Relaxed structures from a DFT study of CH4 adsorbed on bare Si(100), with buckled dimers (p(2×2))

They can include metastable forms and reference structures, such as a clean host or a free molecule. Learned potentials proposed many of the starting structures, and made any amorphous part.

A slab (CH20Si56), relaxed in r2SCAN+rVV10 with the first 32 atoms held:
77
Lattice="10.8715 0 0 0 10.8715 0 0 0 26" pbc="T T F"
H 0.814 0.797 5.007
H 6.227 0.815 5
H 1.92 1.904 5.007
H 7.338 1.927 5
H 3.515 3.532 5.007
H 8.969 3.509 5
H 4.622 4.638 5.007
H 10.08 4.62 5
H 6.25 6.233 5.007
H 0.791 6.251 5
H 7.356 7.339 5.007
H 1.903 7.362 5
H 3.533 8.945 5
H 8.951 8.968 5.007
H 4.644 10.056 5
H 10.057 10.074 5.007
Si 0 0 5.929
Si 5.436 0 5.929
Si 2.718 2.718 5.929
Si 8.154 2.718 5.929
Si 0 5.436 5.929
Si 5.436 5.436 5.929
Si 2.718 8.154 5.929
Si 8.154 8.154 5.929
Si 4.077 1.359 7.287
Si 9.513 1.359 7.287
Si 1.359 4.077 7.287
Si 6.795 4.077 7.287
Si 4.077 6.795 7.287
Si 9.513 6.795 7.287
Si 1.359 9.513 7.287
Si 6.795 9.513 7.287
Si 8.145 0.009 8.646
Si 5.485 2.669 8.641
Si 10.825 2.765 8.642
Si 2.709 5.445 8.645
Si 8.164 5.426 8.644
Si 0.047 8.107 8.642
Si 5.389 8.201 8.642
Si 2.728 10.861 8.645
Si 1.335 1.381 9.9
Si 4.103 4.051 9.898
Si 6.773 6.818 9.898
Si 9.537 9.489 9.903
Si 6.817 1.336 10.101
Si 9.49 4.098 10.1
Si 1.38 6.773 10.1
Si 4.054 9.534 10.101
Si 0 0.001 11.23
Si 2.72 2.716 11.222
Si 5.438 5.435 11.222
Si 8.153 8.154 11.227
Si 5.434 0 11.508
Si 8.153 2.719 11.508
Si -0.001 5.436 11.507
Si 2.716 8.153 11.509
Si 1.361 3.924 12.75
Si 9.664 1.364 12.762
Si 4.078 1.512 12.762
Si 6.638 4.072 12.761
Si 4.229 6.792 12.751
Si 9.509 6.942 12.762
Si 6.791 9.361 12.76
Si 1.208 9.511 12.766
Si 2.019 0.702 13.495
Si 3.417 4.737 13.495
Si 7.448 6.131 13.492
Si 8.849 10.176 13.492
Si 0.448 2.279 14.217
Si 4.991 3.16 14.229
Si 5.875 7.705 14.214
Si 10.416 8.603 14.214
H 2.204 6.934 15.608
H 1.676 5.261 15.934
C 2.29 6.09 16.29
H 3.332 5.781 16.372
H 1.931 6.389 17.274

A slab (CH20Si56), relaxed in r2SCAN+rVV10 with the first 32 atoms held:
77
Lattice="10.8715 0 0 0 10.8715 0 0 0 26" pbc="T T F"
H 0.814 0.797 5.007
H 6.227 0.815 5
H 1.92 1.904 5.007
H 7.338 1.927 5
H 3.515 3.532 5.007
H 8.969 3.509 5
H 4.622 4.638 5.007
H 10.08 4.62 5
H 6.25 6.233 5.007
H 0.791 6.251 5
H 7.356 7.339 5.007
H 1.903 7.362 5
H 3.533 8.945 5
H 8.951 8.968 5.007
H 4.644 10.056 5
H 10.057 10.074 5.007
Si 0 0 5.929
Si 5.436 0 5.929
Si 2.718 2.718 5.929
Si 8.154 2.718 5.929
Si 0 5.436 5.929
Si 5.436 5.436 5.929
Si 2.718 8.154 5.929
Si 8.154 8.154 5.929
Si 4.077 1.359 7.287
Si 9.513 1.359 7.287
Si 1.359 4.077 7.287
Si 6.795 4.077 7.287
Si 4.077 6.795 7.287
Si 9.513 6.795 7.287
Si 1.359 9.513 7.287
Si 6.795 9.513 7.287
Si 8.145 0.009 8.645
Si 5.484 2.67 8.641
Si 10.824 2.766 8.642
Si 2.709 5.445 8.645
Si 8.163 5.427 8.645
Si 0.047 8.107 8.642
Si 5.388 8.201 8.642
Si 2.727 10.862 8.645
Si 1.335 1.383 9.9
Si 4.102 4.052 9.898
Si 6.771 6.819 9.9
Si 9.537 9.489 9.902
Si 6.817 1.337 10.101
Si 9.491 4.1 10.101
Si 1.381 6.774 10.1
Si 4.054 9.535 10.101
Si 0 0.002 11.228
Si 2.719 2.718 11.224
Si 5.437 5.435 11.224
Si 8.153 8.155 11.228
Si 5.434 0.002 11.508
Si 8.152 2.721 11.508
Si 0 5.438 11.508
Si 2.717 8.154 11.508
Si 9.664 1.365 12.76
Si 4.081 1.515 12.761
Si 1.363 3.927 12.753
Si 6.638 4.073 12.761
Si 4.227 6.791 12.753
Si 9.512 6.945 12.762
Si 6.789 9.362 12.76
Si 1.209 9.514 12.762
Si 2.022 0.704 13.491
Si 3.417 4.737 13.503
Si 7.45 6.132 13.491
Si 8.848 10.178 13.49
Si 0.45 2.278 14.213
Si 4.995 3.159 14.233
Si 5.877 7.704 14.213
Si 10.418 8.607 14.212
H 1.663 6.525 15.6
H 2.015 4.867 16.162
H 3.301 6.114 16.18
C 2.235 5.925 16.308
H 1.95 6.204 17.322

A slab (CH20Si56), relaxed in r2SCAN+rVV10 with the first 32 atoms held:
77
Lattice="10.8715 0 0 0 10.8715 0 0 0 26" pbc="T T F"
H 0.814 0.797 5.007
H 6.227 0.815 5
H 1.92 1.904 5.007
H 7.338 1.927 5
H 3.515 3.532 5.007
H 8.969 3.509 5
H 4.622 4.638 5.007
H 10.08 4.62 5
H 6.25 6.233 5.007
H 0.791 6.251 5
H 7.356 7.339 5.007
H 1.903 7.362 5
H 3.533 8.945 5
H 8.951 8.968 5.007
H 4.644 10.056 5
H 10.057 10.074 5.007
Si 0 0 5.929
Si 5.436 0 5.929
Si 2.718 2.718 5.929
Si 8.154 2.718 5.929
Si 0 5.436 5.929
Si 5.436 5.436 5.929
Si 2.718 8.154 5.929
Si 8.154 8.154 5.929
Si 4.077 1.359 7.287
Si 9.513 1.359 7.287
Si 1.359 4.077 7.287
Si 6.795 4.077 7.287
Si 4.077 6.795 7.287
Si 9.513 6.795 7.287
Si 1.359 9.513 7.287
Si 6.795 9.513 7.287
Si 8.145 0.009 8.646
Si 5.484 2.67 8.641
Si 10.824 2.766 8.643
Si 2.708 5.446 8.645
Si 8.163 5.427 8.644
Si 0.047 8.107 8.642
Si 5.388 8.202 8.643
Si 2.727 10.862 8.644
Si 1.335 1.382 9.9
Si 4.102 4.052 9.897
Si 6.772 6.819 9.9
Si 9.536 9.489 9.903
Si 6.817 1.337 10.101
Si 9.489 4.1 10.101
Si 1.38 6.774 10.101
Si 4.053 9.536 10.101
Si 10.87 0.002 11.229
Si 2.719 2.717 11.222
Si 5.437 5.436 11.222
Si 8.152 8.154 11.23
Si 5.433 0.002 11.509
Si 8.151 2.721 11.509
Si 10.87 5.438 11.509
Si 2.715 8.155 11.51
Si 9.662 1.365 12.762
Si 4.078 1.515 12.762
Si 1.362 3.925 12.751
Si 6.638 4.075 12.763
Si 4.228 6.791 12.752
Si 9.511 6.946 12.766
Si 6.787 9.361 12.762
Si 1.207 9.514 12.766
Si 2.018 0.704 13.493
Si 3.416 4.737 13.497
Si 7.448 6.135 13.494
Si 8.846 10.178 13.49
Si 0.448 2.279 14.215
Si 4.992 3.161 14.231
Si 5.873 7.705 14.216
Si 10.415 8.608 14.217
H 2.311 7.026 15.58
H 1.258 5.595 15.727
C 2.065 6.16 16.193
H 2.946 5.527 16.313
H 1.74 6.499 17.175
